Relaxed structures from a DFT study of Pd on Si's site in SiC (P63mc)

They can include metastable forms and reference structures, such as a clean host or a free molecule. Learned potentials proposed many of the starting structures, and made any amorphous part.

A periodic cell (C200PdSi199, charge +1, net moment 1 μB), relaxed in r2SCAN:
400
Lattice="15.3893 0 0 -7.6947 13.3275 0 0 0 20.1545" pbc="T T T"
Si 7.694 7.997 -0.001
C 6.043 0.065 1.811
C 9.345 0.065 1.811
C 0 10.533 1.811
C 0 0.003 1.886
C 3.068 0.006 1.883
C 12.321 0.006 1.883
C -1.538 2.666 1.888
C 1.537 2.666 1.888
C 4.607 2.671 1.883
C 7.694 2.671 1.889
C 10.782 2.671 1.883
C -3.076 5.33 1.886
C 0 5.33 1.888
C 3.075 5.33 1.886
C 6.156 5.333 1.889
C 9.233 5.333 1.889
C -1.539 7.986 1.883
C 1.539 7.986 1.883
C 4.618 7.996 1.889
C 7.694 7.997 1.889
C 10.771 7.996 1.889
C -3.083 10.659 1.889
C 3.082 10.659 1.889
C 6.157 10.661 1.889
C 9.232 10.661 1.889
Si 0 1.779 2.521
Si 3.072 1.781 2.524
Si 6.156 1.81 2.536
Si 9.232 1.81 2.536
Si 12.317 1.781 2.524
Si -1.538 4.442 2.521
Si 1.537 4.442 2.521
Si 4.618 4.452 2.525
Si 7.694 4.453 2.523
Si 10.771 4.452 2.525
Si -3.087 7.105 2.525
Si 0 7.102 2.524
Si 3.086 7.105 2.525
Si 6.157 7.109 2.522
Si 9.231 7.109 2.522
Si -4.626 9.769 2.523
Si -1.568 9.758 2.536
Si 1.568 9.758 2.536
Si 4.625 9.769 2.523
Si 7.694 9.771 2.522
Si -6.163 12.433 2.525
Si -3.106 12.422 2.536
Pd 0 12.439 2.518
Si 3.106 12.422 2.536
Si 6.163 12.433 2.525
C 0 1.777 4.416
C 3.077 1.778 4.417
C 6.154 1.778 4.422
C 9.235 1.778 4.422
C 12.312 1.778 4.417
C -1.539 4.443 4.416
C 1.539 4.443 4.416
C 4.617 4.444 4.417
C 7.694 4.442 4.417
C 10.772 4.444 4.417
C -3.079 7.108 4.417
C 0 7.108 4.417
C 3.079 7.108 4.417
C 6.156 7.108 4.416
C 9.233 7.108 4.416
C -4.617 9.774 4.417
C -1.539 9.772 4.422
C 1.539 9.772 4.422
C 4.616 9.774 4.417
C 7.694 9.774 4.416
C -6.157 12.439 4.417
C -3.08 12.44 4.422
C 3.079 12.44 4.422
C 6.156 12.439 4.417
C 0 12.439 4.612
Si 0 0.001 5.042
Si 3.072 0.003 5.046
Si 12.317 0.003 5.046
Si -1.537 2.667 5.042
Si 1.537 2.667 5.042
Si 4.612 2.669 5.046
Si 7.694 2.669 5.05
Si 10.777 2.669 5.046
Si -3.077 5.331 5.042
Si 0 5.329 5.042
Si 3.077 5.331 5.042
Si 6.155 5.333 5.043
Si 9.233 5.333 5.043
Si -1.54 7.991 5.046
Si 1.539 7.991 5.046
Si 4.618 7.996 5.043
Si 7.694 7.997 5.042
Si 10.771 7.996 5.043
Si -3.081 10.661 5.05
Si 3.08 10.661 5.05
Si 6.157 10.661 5.043
Si 9.232 10.661 5.043
Si 6.137 0.011 5.074
Si 9.252 0.011 5.075
Si 0 10.641 5.074
C 0 0 6.929
C 3.076 0.001 6.932
C 12.313 0.001 6.932
C -1.539 2.666 6.929
C 1.538 2.666 6.929
C 4.615 2.667 6.932
C 7.694 2.666 6.933
C 10.774 2.667 6.932
C -3.078 5.331 6.929
C 0 5.331 6.929
C 3.078 5.331 6.929
C 6.155 5.331 6.93
C 9.233 5.331 6.93
C -4.617 7.997 6.93
C -1.539 7.995 6.932
C 1.539 7.995 6.932
C 4.617 7.997 6.93
C 7.694 7.997 6.929
C -6.156 10.662 6.93
C -3.078 10.662 6.933
C 3.078 10.662 6.933
C 6.155 10.662 6.93
C 6.145 0.006 6.956
C 9.244 0.006 6.956
C 0 10.65 6.956
Si 1.537 0.889 7.562
Si 4.607 0.894 7.574
Si 7.694 0.891 7.572
Si 10.781 0.894 7.574
Si 13.852 0.889 7.562
Si 0 3.554 7.561
Si 3.076 3.556 7.562
Si 6.154 3.556 7.563
Si 9.235 3.556 7.563
Si 12.313 3.556 7.562
Si -1.54 6.218 7.562
Si 1.539 6.218 7.562
Si 4.616 6.22 7.561
Si 7.694 6.22 7.561
Si 10.772 6.22 7.561
Si -3.079 8.883 7.563
Si 0 8.875 7.574
Si 3.078 8.883 7.563
Si 6.156 8.885 7.561
Si 9.233 8.885 7.561
Si -1.542 11.549 7.572
Si 1.541 11.549 7.572
Si -4.619 11.551 7.563
Si 4.618 11.551 7.563
Si 7.694 11.551 7.561
C 1.538 0.889 9.455
C 4.612 0.891 9.463
C 7.694 0.89 9.462
C 10.776 0.891 9.463
C 13.851 0.889 9.455
C 0 3.554 9.455
C 3.077 3.555 9.455
C 6.155 3.554 9.456
C 9.234 3.554 9.456
C 12.312 3.555 9.455
C -1.539 6.219 9.455
C 1.539 6.219 9.455
C 4.616 6.22 9.455
C 7.694 6.22 9.455
C 10.772 6.22 9.455
C -3.078 8.885 9.456
C 0 8.88 9.463
C 3.077 8.885 9.456
C 6.156 8.885 9.455
C 9.233 8.885 9.455
C -4.617 11.551 9.456
C -1.54 11.55 9.462
C 1.539 11.55 9.462
C 4.617 11.551 9.456
C 7.694 11.551 9.455
Si 0 0 10.079
Si 3.075 0 10.082
Si 6.154 0.001 10.082
Si 9.235 0.001 10.082
Si 12.314 0 10.082
Si -1.539 2.666 10.079
Si 1.538 2.666 10.079
Si 4.615 2.668 10.082
Si 7.694 2.667 10.081
Si 10.774 2.668 10.082
Si -3.078 5.331 10.079
Si 0 5.331 10.079
Si 3.078 5.331 10.079
Si 6.155 5.332 10.079
Si 9.233 5.332 10.079
Si -4.618 7.996 10.079
Si -1.54 7.994 10.082
Si 1.54 7.994 10.082
Si 4.617 7.996 10.079
Si 7.694 7.997 10.078
Si -6.157 10.662 10.079
Si -3.08 10.661 10.081
Si 0 10.66 10.082
Si 3.079 10.661 10.081
Si 6.156 10.662 10.079
C 0 0 11.967
C 3.076 0 11.968
C 6.155 0.001 11.968
C 9.234 0.001 11.968
C 12.313 0 11.968
C -1.539 2.666 11.967
C 1.538 2.666 11.967
C 4.616 2.667 11.968
C 7.694 2.667 11.968
C 10.773 2.667 11.968
C -3.078 5.331 11.967
C 0 5.331 11.967
C 3.078 5.331 11.967
C 6.155 5.332 11.967
C 9.233 5.332 11.967
C -4.618 7.996 11.967
C -1.54 7.996 11.968
C 1.54 7.996 11.968
C 4.617 7.996 11.967
C 7.694 7.997 11.967
C -6.157 10.662 11.967
C -3.079 10.662 11.968
C 0 10.661 11.968
C 3.079 10.662 11.968
C 6.156 10.662 11.967
Si 0 1.777 12.596
Si 3.077 1.778 12.596
Si 6.155 1.778 12.596
Si 9.234 1.778 12.596
Si 12.312 1.778 12.596
Si -1.539 4.443 12.596
Si 1.539 4.443 12.596
Si 4.617 4.444 12.596
Si 7.694 4.444 12.596
Si 10.772 4.444 12.596
Si -3.079 7.108 12.596
Si 0 7.107 12.596
Si 3.079 7.108 12.596
Si 6.156 7.108 12.597
Si 9.233 7.108 12.597
Si -4.618 9.773 12.596
Si -1.54 9.773 12.596
Si 1.54 9.773 12.596
Si 4.618 9.773 12.596
Si 7.694 9.773 12.597
Si -6.157 12.438 12.596
Si -3.079 12.439 12.596
Si 0 12.439 12.595
Si 3.079 12.439 12.596
Si 6.157 12.438 12.596
C 0 1.777 14.492
C 3.077 1.777 14.491
C 6.155 1.778 14.49
C 9.233 1.778 14.49
C 12.311 1.777 14.491
C -1.539 4.443 14.492
C 1.539 4.443 14.492
C 4.617 4.444 14.491
C 7.694 4.444 14.491
C 10.772 4.444 14.491
C -3.08 7.108 14.491
C 0 7.108 14.491
C 3.079 7.108 14.491
C 6.156 7.108 14.492
C 9.233 7.108 14.492
C -4.619 9.773 14.491
C -1.54 9.773 14.49
C 1.54 9.773 14.49
C 4.618 9.773 14.491
C 7.694 9.773 14.492
C -6.157 12.438 14.491
C -3.079 12.439 14.49
C 0 12.439 14.489
C 3.079 12.439 14.49
C 6.157 12.438 14.491
Si 0 0 15.113
Si 3.076 -0.001 15.109
Si 6.155 0.001 15.106
Si 9.234 0.001 15.106
Si 12.313 -0.001 15.109
Si -1.539 2.666 15.113
Si 1.538 2.666 15.113
Si 4.616 2.668 15.109
Si 7.694 2.668 15.109
Si 10.773 2.668 15.109
Si -3.078 5.331 15.113
Si 0 5.331 15.113
Si 3.078 5.331 15.113
Si 6.156 5.332 15.113
Si 9.233 5.332 15.113
Si -4.618 7.996 15.113
Si -1.541 7.995 15.109
Si 1.54 7.995 15.109
Si 4.617 7.996 15.113
Si 7.694 7.997 15.114
Si -6.157 10.662 15.113
Si -3.08 10.661 15.109
Si 0 10.661 15.106
Si 3.08 10.661 15.109
Si 6.156 10.662 15.113
C 0 0 17.003
C 3.074 -0.001 16.999
C 6.154 0.001 16.997
C 9.235 0.001 16.997
C 12.314 -0.001 16.999
C -1.539 2.666 17.003
C 1.538 2.666 17.003
C 4.616 2.669 16.999
C 7.694 2.669 16.999
C 10.773 2.669 16.999
C -3.079 5.331 17.003
C 0 5.331 17.003
C 3.078 5.331 17.003
C 6.156 5.332 17.004
C 9.233 5.332 17.004
C -4.618 7.996 17.004
C -1.542 7.995 16.999
C 1.541 7.995 16.999
C 4.617 7.996 17.004
C 7.694 7.997 17.005
C -6.157 10.662 17.004
C -3.081 10.661 16.999
C 0 10.66 16.997
C 3.08 10.661 16.999
C 6.156 10.662 17.004
Si 1.537 0.889 17.63
Si 4.61 0.892 17.615
Si 7.694 0.894 17.616
Si 10.778 0.892 17.616
Si 13.851 0.889 17.63
Si 0 3.554 17.632
Si 3.076 3.555 17.63
Si 6.155 3.556 17.629
Si 9.234 3.556 17.629
Si 12.312 3.555 17.63
Si -1.539 6.218 17.63
Si 1.539 6.218 17.63
Si 4.617 6.22 17.632
Si 7.694 6.22 17.633
Si 10.772 6.22 17.633
Si -3.079 8.884 17.629
Si 0 8.878 17.615
Si 3.079 8.884 17.629
Si 6.156 8.885 17.633
Si 9.233 8.885 17.633
Si -1.544 11.548 17.616
Si 1.543 11.548 17.616
Si -4.619 11.55 17.629
Si 4.618 11.55 17.629
Si 7.694 11.551 17.632
C 1.537 0.889 19.528
C 4.604 0.896 19.51
C 7.694 0.894 19.514
C 10.784 0.896 19.51
C 13.851 0.889 19.528
C 0 3.554 19.53
C 3.076 3.555 19.528
C 6.155 3.554 19.529
C 9.233 3.554 19.529
C 12.312 3.555 19.528
C -1.539 6.218 19.528
C 1.539 6.218 19.528
C 4.617 6.22 19.53
C 7.694 6.22 19.531
C 10.772 6.22 19.53
C -3.078 8.885 19.529
C 0 8.871 19.51
C 3.078 8.885 19.529
C 6.155 8.885 19.531
C 9.233 8.885 19.531
C -1.544 11.548 19.514
C 1.543 11.548 19.514
C -4.617 11.551 19.529
C 4.616 11.551 19.529
C 7.694 11.551 19.53
Si 0 0 20.15
Si 3.074 0 20.144
Si 6.152 0.002 20.098
Si 9.237 0.002 20.098
Si 12.314 0 20.144
Si 4.615 2.669 20.144
Si 7.694 2.669 20.147
Si 10.774 2.669 20.144
Si -3.079 5.332 20.15
Si 3.078 5.332 20.15
Si -1.541 7.994 20.144
Si 1.54 7.994 20.144
Si -3.081 10.661 20.147
Si 0 10.658 20.098
Si 3.08 10.661 20.147
Si -1.539 2.666 20.152
Si 1.538 2.666 20.152
Si 0 5.331 20.152
Si 6.156 5.333 20.152
Si 9.233 5.333 20.152
Si 4.618 7.996 20.152
Si 10.771 7.996 20.152
Si 6.157 10.661 20.152
Si 9.232 10.661 20.152

A periodic cell (C200PdSi199, net moment 2 μB), relaxed in r2SCAN:
400
Lattice="15.3893 0 0 -7.6947 13.3275 0 0 0 20.1545" pbc="T T T"
Si 0 0 -0.002
Si 6.156 5.332 -0.001
Si 9.233 5.332 -0.001
Si -4.618 7.997 -0.001
Si 4.617 7.997 -0.001
Si 7.694 7.997 0
Si -6.156 10.662 -0.001
Si -3.078 10.662 -0.002
Si 3.078 10.662 -0.002
Si 6.156 10.662 -0.001
C 0 0.001 1.887
C 6.156 -0.001 1.887
C 9.233 -0.001 1.886
C 1.541 2.664 1.884
C 4.62 2.667 1.882
C 7.694 2.666 1.887
C 10.768 2.667 1.882
C 13.848 2.664 1.884
C 0 5.332 1.883
C 3.081 5.333 1.884
C 6.156 5.332 1.888
C 9.233 5.332 1.888
C 12.308 5.332 1.884
C -4.618 7.997 1.889
C -1.542 7.998 1.883
C 1.541 7.998 1.883
C 4.618 7.997 1.888
C 7.694 7.998 1.889
C -6.156 10.663 1.889
C -3.078 10.662 1.887
C 0 10.662 1.887
C 3.078 10.661 1.887
C 6.156 10.663 1.889
C -4.616 13.324 1.883
C 4.615 13.324 1.882
Si -0.001 1.778 2.515
Si 3.085 1.774 2.506
Si 6.157 1.777 2.516
Si 9.232 1.776 2.516
Si 12.303 1.773 2.506
Si -1.543 4.443 2.509
Si 1.543 4.444 2.508
Si 4.618 4.443 2.517
Si 7.694 4.443 2.519
Si 10.771 4.442 2.517
Si -3.079 7.108 2.517
Si 0 7.113 2.505
Si 3.079 7.109 2.516
Si 6.156 7.109 2.519
Si 9.233 7.109 2.519
Si -4.618 9.774 2.519
Si -1.539 9.774 2.516
Si 1.539 9.774 2.516
Si 4.617 9.774 2.519
Si 7.694 9.775 2.52
Si -6.156 12.441 2.518
Si -3.077 12.438 2.516
Si 0 12.438 2.517
Si 3.076 12.438 2.516
Si 6.155 12.441 2.518
C -0.001 1.782 4.412
C 3.093 1.77 4.391
C 6.159 1.775 4.411
C 9.229 1.775 4.411
C 12.294 1.769 4.39
C -1.545 4.444 4.402
C 1.546 4.446 4.4
C 4.619 4.443 4.414
C 7.695 4.443 4.415
C 10.771 4.442 4.414
C -3.079 7.108 4.414
C 0 7.12 4.395
C 3.079 7.109 4.413
C 6.156 7.109 4.415
C 9.233 7.109 4.415
C -4.618 9.775 4.415
C -1.54 9.773 4.412
C 1.539 9.773 4.412
C 4.617 9.775 4.415
C 7.694 9.776 4.416
C -6.156 12.443 4.415
C -3.076 12.437 4.412
C -0.001 12.437 4.413
C 3.075 12.437 4.412
C 6.156 12.443 4.415
Si -0.001 0.008 5.039
Si 3.081 0.001 5.031
Si 6.156 -0.001 5.036
Si 9.232 -0.001 5.036
Si 12.307 0.001 5.032
Si 1.552 2.667 5.01
Si 4.622 2.664 5.035
Si 7.694 2.665 5.037
Si 10.766 2.663 5.035
Si 13.834 2.665 5.013
Si 0.001 5.331 4.994
Si 3.081 5.332 5.036
Si 6.157 5.332 5.038
Si 9.232 5.332 5.038
Si 12.309 5.331 5.036
Si -4.618 7.998 5.038
Si -1.54 7.996 5.032
Si 1.54 7.997 5.032
Si 4.618 7.999 5.038
Si 7.695 7.999 5.038
Si -6.156 10.665 5.038
Si -3.078 10.662 5.036
Si 0 10.661 5.036
Si 3.077 10.662 5.036
Si 6.156 10.666 5.038
C -0.001 0.011 6.931
C 1.709 2.612 6.858
C 13.675 2.602 6.858
C 4.649 2.665 6.926
C 7.694 2.664 6.926
C 10.738 2.664 6.926
C 3.092 5.334 6.927
C 6.161 5.334 6.929
C 9.23 5.334 6.929
C 12.3 5.332 6.928
C 0.006 5.46 6.851
C -1.541 8.003 6.924
C 1.543 8.005 6.924
C 4.621 8.001 6.928
C 7.695 8.001 6.928
C 10.769 8 6.928
C -6.157 10.666 6.928
C -3.076 10.662 6.926
C 0 10.659 6.926
C 3.075 10.661 6.926
C 6.157 10.666 6.928
C -4.604 13.321 6.923
C -1.536 13.324 6.926
C 1.534 13.324 6.926
C 4.601 13.317 6.924
Pd -0.001 3.542 7.541
Si 1.55 0.882 7.567
Si 4.626 0.891 7.559
Si 7.694 0.888 7.558
Si 10.763 0.889 7.558
Si 13.835 0.88 7.566
Si 3.117 3.561 7.567
Si 6.168 3.557 7.56
Si 9.22 3.556 7.56
Si 12.272 3.557 7.566
Si -1.56 6.219 7.566
Si 1.564 6.222 7.566
Si 4.626 6.225 7.559
Si 7.695 6.224 7.559
Si 10.766 6.223 7.559
Si -3.083 8.886 7.56
Si 0.001 8.884 7.56
Si 3.084 8.887 7.56
Si 6.158 8.889 7.559
Si 9.232 8.889 7.559
Si -4.616 11.547 7.56
Si -1.537 11.55 7.558
Si 1.537 11.549 7.558
Si 4.614 11.546 7.56
Si 7.694 11.557 7.56
C 1.543 0.891 9.459
C 4.619 0.889 9.455
C 7.694 0.889 9.454
C 10.769 0.888 9.455
C 13.845 0.889 9.459
C 3.086 3.554 9.46
C 6.159 3.556 9.456
C 9.23 3.556 9.456
C 12.302 3.553 9.46
C -1.538 6.216 9.457
C 1.539 6.217 9.457
C 4.618 6.221 9.455
C 7.695 6.222 9.455
C 10.771 6.221 9.455
C -3.078 8.884 9.455
C 0 8.883 9.454
C 3.078 8.885 9.455
C 6.156 8.888 9.455
C 9.233 8.887 9.455
C -1.539 11.55 9.454
C 1.538 11.549 9.454
C 4.615 11.55 9.455
C -4.616 11.551 9.455
C 7.694 11.555 9.455
C -0.001 3.546 9.646
Si -0.001 0.005 10.08
Si 3.081 0 10.079
Si 6.157 -0.001 10.078
Si 9.232 -0.001 10.078
Si 12.307 0 10.08
Si 1.553 2.663 10.103
Si 4.622 2.665 10.082
Si 7.694 2.666 10.08
Si 10.767 2.665 10.082
Si 13.835 2.662 10.102
Si 0.001 5.336 10.102
Si 3.08 5.329 10.081
Si 6.157 5.332 10.079
Si 9.232 5.332 10.079
Si 12.309 5.328 10.081
Si -4.618 7.997 10.079
Si -1.539 7.995 10.079
Si 1.539 7.996 10.079
Si 4.618 7.997 10.079
Si 7.695 7.999 10.078
Si -6.156 10.664 10.078
Si -3.077 10.662 10.078
Si 0 10.661 10.078
Si 3.077 10.662 10.078
Si 6.156 10.664 10.078
C 0 0.002 11.969
C 3.08 -0.001 11.969
C 6.156 -0.001 11.967
C 9.232 -0.001 11.967
C 12.308 -0.001 11.97
C 1.552 2.659 11.993
C 4.62 2.664 11.971
C 7.694 2.665 11.969
C 10.769 2.664 11.971
C 13.836 2.659 11.993
C -3.079 5.331 11.97
C 0 5.343 11.991
C 3.078 5.331 11.97
C 6.156 5.332 11.968
C 9.233 5.331 11.968
C -4.617 7.997 11.967
C -1.539 7.997 11.968
C 1.539 7.997 11.969
C 4.617 7.997 11.968
C 7.695 7.998 11.967
C -6.156 10.663 11.967
C -3.078 10.662 11.967
C 0 10.661 11.967
C 3.077 10.662 11.967
C 6.156 10.663 11.967
Si 0 1.778 12.605
Si 3.085 1.773 12.61
Si 6.157 1.776 12.599
Si 9.232 1.776 12.599
Si 12.303 1.773 12.61
Si -1.541 4.442 12.605
Si 1.54 4.442 12.606
Si 4.618 4.442 12.599
Si 7.695 4.442 12.598
Si 10.771 4.442 12.599
Si -3.078 7.108 12.599
Si 0 7.114 12.608
Si 3.078 7.108 12.599
Si 6.156 7.109 12.598
Si 9.233 7.108 12.598
Si -4.617 9.774 12.597
Si -1.54 9.774 12.598
Si 1.539 9.774 12.598
Si 4.617 9.774 12.597
Si 7.694 9.775 12.597
Si -6.155 12.44 12.598
Si -3.077 12.438 12.598
Si 0 12.438 12.598
Si 3.076 12.438 12.598
Si 6.155 12.44 12.598
C 0 1.777 14.499
C 3.082 1.774 14.502
C 6.157 1.776 14.494
C 9.232 1.776 14.494
C 12.306 1.774 14.502
C -1.54 4.443 14.499
C 1.54 4.443 14.5
C 4.617 4.442 14.495
C 7.694 4.442 14.493
C 10.772 4.442 14.495
C -3.078 7.108 14.494
C 0 7.112 14.501
C 3.078 7.109 14.494
C 6.156 7.108 14.493
C 9.233 7.108 14.493
C -4.617 9.774 14.493
C -1.539 9.774 14.493
C 1.539 9.774 14.493
C 4.617 9.774 14.493
C 7.694 9.774 14.493
C -6.156 12.44 14.494
C -3.077 12.438 14.494
C 0 12.438 14.493
C 3.077 12.438 14.494
C 6.155 12.44 14.494
Si 0 0 15.118
Si 6.156 -0.001 15.116
Si 9.233 -0.001 15.116
Si 1.54 2.665 15.119
Si 4.619 2.665 15.119
Si 7.694 2.665 15.116
Si 10.77 2.665 15.119
Si 13.848 2.665 15.119
Si -3.079 5.331 15.118
Si 0 5.332 15.119
Si 3.079 5.331 15.118
Si 6.156 5.331 15.116
Si 9.233 5.331 15.116
Si -4.617 7.997 15.116
Si -1.54 7.998 15.118
Si 1.54 7.998 15.118
Si 4.617 7.997 15.116
Si 7.694 7.997 15.116
Si -6.156 10.662 15.116
Si -3.078 10.662 15.116
Si 0 10.662 15.116
Si 3.077 10.662 15.116
Si 6.156 10.662 15.116
Si -4.616 13.326 15.119
Si 4.615 13.326 15.119
C 0 -0.001 17.006
C 6.156 0 17.005
C 9.233 0 17.005
C -1.54 2.665 17.007
C 1.539 2.665 17.007
C 4.618 2.666 17.007
C 7.694 2.666 17.005
C 10.771 2.666 17.007
C -3.079 5.332 17.006
C 0 5.332 17.007
C 3.079 5.332 17.006
C 6.156 5.332 17.005
C 9.233 5.332 17.005
C -4.618 7.997 17.005
C -1.54 7.997 17.006
C 1.54 7.997 17.006
C 4.617 7.997 17.005
C 7.694 7.997 17.005
C -6.156 10.662 17.005
C -3.078 10.662 17.005
C 0 10.662 17.005
C 3.078 10.662 17.005
C 6.156 10.662 17.005
C -4.617 13.326 17.007
C 4.616 13.326 17.007
Si 1.539 0.888 17.635
Si 4.617 0.888 17.635
Si 7.694 0.889 17.635
Si 10.772 0.888 17.635
Si 13.85 0.888 17.635
Si 0 3.554 17.635
Si 3.078 3.554 17.635
Si 6.156 3.555 17.635
Si 9.232 3.555 17.635
Si 12.31 3.554 17.635
Si -1.54 6.22 17.635
Si 1.539 6.22 17.635
Si 4.618 6.22 17.635
Si 7.694 6.22 17.635
Si 10.771 6.22 17.635
Si -3.079 8.885 17.635
Si 0 8.885 17.635
Si 3.079 8.885 17.635
Si 6.156 8.885 17.635
Si 9.233 8.885 17.635
Si -4.617 11.549 17.635
Si 4.617 11.549 17.635
Si -1.539 11.55 17.635
Si 1.539 11.55 17.635
Si 7.694 11.55 17.635
C 1.539 0.888 19.53
C 4.617 0.888 19.53
C 7.694 0.889 19.53
C 10.772 0.888 19.53
C 13.85 0.888 19.53
C 0 3.554 19.529
C 3.078 3.554 19.529
C 6.157 3.556 19.529
C 9.232 3.556 19.529
C 12.31 3.554 19.529
C -1.54 6.22 19.529
C 1.539 6.22 19.529
C 4.618 6.221 19.53
C 7.694 6.221 19.531
C 10.771 6.221 19.53
C -3.079 8.885 19.529
C 0 8.885 19.53
C 3.079 8.885 19.529
C 6.156 8.886 19.531
C 9.233 8.886 19.531
C -4.617 11.549 19.529
C 4.617 11.549 19.529
C -1.539 11.55 19.53
C 1.539 11.55 19.53
C 7.694 11.55 19.531
Si 4.618 2.667 20.15
Si 10.77 2.667 20.15
Si 0 5.331 20.149
Si -1.541 7.997 20.15
Si 1.54 7.997 20.15
Si 6.156 0 20.152
Si 9.233 0 20.152
Si -1.54 2.665 20.15
Si 1.539 2.665 20.15
Si 7.694 2.666 20.152
Si 3.079 5.332 20.15
Si 12.309 5.332 20.151
Si 0 10.662 20.152
Si -4.617 13.326 20.15
Si 4.616 13.326 20.15
